Relaxed crystal structures

CsPt2Al (I-42d), relaxed in r2SCAN:
{"group": "I-42d", "cell": {"a": 7.544, "c": 7.684}, "sites": [["Al", "4a", 0, 0, 0], ["Cs", "4b", 0, 0, 0.5], ["Pt", "8d", 0.1424, 0.25, 0.125]]}

Cs2NaAlBi2 (Ibam), relaxed in r2SCAN:
{"group": "Ibam", "cell": {"a": 7.507, "b": 17.372, "c": 7.293}, "sites": [["Al", "4a", 0, 0, 0.25], ["Na", "4b", 0.5, 0, 0.25], ["Bi", "8j", 0.2061, 0.0887, 0], ["Cs", "8j", 0.2321, 0.3303, 0]]}

OsGaAl (Fdd2), relaxed in r2SCAN:
{"group": "Fdd2", "cell": {"a": 4.686, "b": 8.786, "c": 8.109}, "sites": [["Os", "8a", 0, 0, 0], ["Al", "8a", 0, 0, 0.3285], ["Ga", "8a", 0, 0, 0.6648]]}

LiTaIrAl (F-43m), relaxed in r2SCAN:
{"group": "F-43m", "cell": {"a": 6.125}, "sites": [["Ta", "4a", 0, 0, 0], ["Al", "4b", 0.5, 0.5, 0.5], ["Ir", "4c", 0.25, 0.25, 0.25], ["Li", "4d", 0.75, 0.75, 0.75]]}

LiTa3Ir3AlSn2 (Imm2), relaxed in r2SCAN:
{"group": "Imm2", "cell": {"a": 4.336, "b": 13.123, "c": 6.192}, "sites": [["Al", "2a", 0, 0, 0], ["Sn", "4d", 0, 0.3293, 0.0131], ["Ta", "2a", 0, 0, 0.5209], ["Ta", "4d", 0, 0.3339, 0.5022], ["Li", "2b", 0, 0.5, 0.7502], ["Ir", "2b", 0, 0.5, 0.2678], ["Ir", "4d", 0, 0.1588, 0.253]]}

MgHfIrAl (F-43m), relaxed in r2SCAN:
{"group": "F-43m", "cell": {"a": 6.379}, "sites": [["Hf", "4a", 0, 0, 0], ["Al", "4b", 0.5, 0.5, 0.5], ["Ir", "4c", 0.25, 0.25, 0.25], ["Mg", "4d", 0.75, 0.75, 0.75]]}

LiMgHf2Ir2AlSn (R3m), relaxed in r2SCAN:
{"group": "R3m", "cell": {"a": 4.514, "c": 22.262}, "sites": [["Hf", "3a", 0, 0, 0], ["Ir", "3a", 0, 0, 0.1224], ["Sn", "3a", 0, 0, 0.2483], ["Mg", "3a", 0, 0, 0.3788], ["Hf", "3a", 0, 0, 0.5021], ["Ir", "3a", 0, 0, 0.6298], ["Al", "3a", 0, 0, 0.7538], ["Li", "3a", 0, 0, 0.8737]]}

LiMgHf2Ir2AlSn (R3m), relaxed in r2SCANh:
{"group": "R3m", "cell": {"a": 4.51, "c": 22.234}, "sites": [["Hf", "3a", 0, 0, 0], ["Ir", "3a", 0, 0, 0.1226], ["Sn", "3a", 0, 0, 0.2484], ["Mg", "3a", 0, 0, 0.379], ["Hf", "3a", 0, 0, 0.5023], ["Ir", "3a", 0, 0, 0.6296], ["Al", "3a", 0, 0, 0.7539], ["Li", "3a", 0, 0, 0.8736]]}

HfIrZnAl (F-43m), relaxed in r2SCAN:
{"group": "F-43m", "cell": {"a": 6.3}, "sites": [["Hf", "4a", 0, 0, 0], ["Al", "4b", 0.5, 0.5, 0.5], ["Ir", "4c", 0.25, 0.25, 0.25], ["Zn", "4d", 0.75, 0.75, 0.75]]}

Li2Hf2IrPtAlSn (R3m), relaxed in r2SCAN:
{"group": "R3m", "cell": {"a": 4.493, "c": 22.03}, "sites": [["Hf", "3a", 0, 0, 0], ["Pt", "3a", 0, 0, 0.122], ["Sn", "3a", 0, 0, 0.2496], ["Li", "3a", 0, 0, 0.3742], ["Hf", "3a", 0, 0, 0.4976], ["Ir", "3a", 0, 0, 0.6261], ["Al", "3a", 0, 0, 0.7471], ["Li", "3a", 0, 0, 0.8728]]}

LiHfPtAl (F-43m), relaxed in r2SCAN:
{"group": "F-43m", "cell": {"a": 6.282}, "sites": [["Hf", "4a", 0, 0, 0], ["Al", "4b", 0.5, 0.5, 0.5], ["Pt", "4c", 0.25, 0.25, 0.25], ["Li", "4d", 0.75, 0.75, 0.75]]}

Li2Zr2IrPtAlSn (R3m), relaxed in HSEsol:
{"group": "R3m", "cell": {"a": 4.48, "c": 21.948}, "sites": [["Zr", "3a", 0, 0, 0], ["Pt", "3a", 0, 0, 0.1226], ["Sn", "3a", 0, 0, 0.25], ["Li", "3a", 0, 0, 0.3745], ["Zr", "3a", 0, 0, 0.4983], ["Ir", "3a", 0, 0, 0.6259], ["Al", "3a", 0, 0, 0.7474], ["Li", "3a", 0, 0, 0.8734]]}

Li2Hf2RhPtAlSn (R3m), relaxed in r2SCAN:
{"group": "R3m", "cell": {"a": 4.482, "c": 22.049}, "sites": [["Hf", "3a", 0, 0, 0], ["Pt", "3a", 0, 0, 0.1217], ["Sn", "3a", 0, 0, 0.2503], ["Li", "3a", 0, 0, 0.3748], ["Hf", "3a", 0, 0, 0.498], ["Rh", "3a", 0, 0, 0.6263], ["Al", "3a", 0, 0, 0.7474], ["Li", "3a", 0, 0, 0.8732]]}

Li2Hf2IrPtAlSn (I212121), relaxed in r2SCAN:
{"group": "I2_12_12_1", "cell": {"a": 6.361, "b": 6.36, "c": 12.7}, "sites": [["Al", "4c", 0, 0.25, 0.1284], ["Sn", "4c", 0, 0.25, 0.6259], ["Hf", "4c", 0, 0.25, 0.3732], ["Hf", "4c", 0, 0.25, 0.874], ["Ir", "4a", 0.7622, 0, 0.25], ["Pt", "4b", 0.25, 0.0153, 0], ["Li", "4a", 0.2388, 0, 0.25], ["Li", "4b", 0.25, 0.4867, 0]]}

Li2Hf2IrPtAlSn (Cc), relaxed in r2SCAN:
{"group": "Cc", "cell": {"a": 9.002, "b": 9.002, "c": 7.776, "beta": 125.37}, "sites": [["Al", "4a", 0.875, 0.1289, 0], ["Sn", "4a", 0.37, 0.124, -0.0002], ["Hf", "4a", 0.1228, 0.8762, -0.0011], ["Hf", "4a", 0.1198, 0.3723, 0.0008], ["Ir", "4a", 0.2401, 0.1311, 0.25], ["Pt", "4a", 0.2536, 0.6173, 0.2497], ["Li", "4a", 0.0051, 0.3709, 0.2541], ["Li", "4a", 0.4882, 0.383, 0.2456]]}
